Relaxed structures from a DFT study of the gas-phase reaction HfCpCl3 + Si(OCH3)(OSiH3)3 → Hf(OSi(OSiH3)3)CpCl2 + CH3Cl; second reactant: a molecular model of a methoxy group, surface modeled: silica

They can include metastable forms and fragments. Learned potentials proposed many of the starting structures.

A free molecule (5 C, 2 Cl, 14 H, 1 Hf, 4 O and 4 Si atoms, singlet), relaxed in ωB97X-D3(BJ):
30
pbc="F F F"
Hf -0.343 0.863 1.652
C -2.678 0.632 2.488
H -2.995 1.286 3.3
C -2.765 0.927 1.1
H -3.16 1.846 0.666
C -2.216 -0.164 0.383
H -2.115 -0.243 -0.699
C -1.774 -1.129 1.327
H -1.284 -2.075 1.096
C -2.074 -0.641 2.627
H -1.843 -1.143 3.567
Cl 1.03 0.129 3.429
Cl -0.415 3.218 1.82
O 0.741 0.528 0.081
Si 1.04 -0.047 -1.406
O 0.113 -1.35 -1.704
Si 0.375 -2.965 -1.531
H 1.147 -3.22 -0.286
H -0.951 -3.622 -1.426
H 1.117 -3.505 -2.695
O 2.598 -0.484 -1.503
Si 3.84 -0.409 -0.419
H 4.089 0.999 -0.023
H 3.507 -1.212 0.784
H 5.041 -0.969 -1.082
O 0.679 1.101 -2.489
Si -0.013 2.584 -2.302
H -0.332 3.11 -3.649
H -1.268 2.45 -1.513
H 0.91 3.503 -1.594
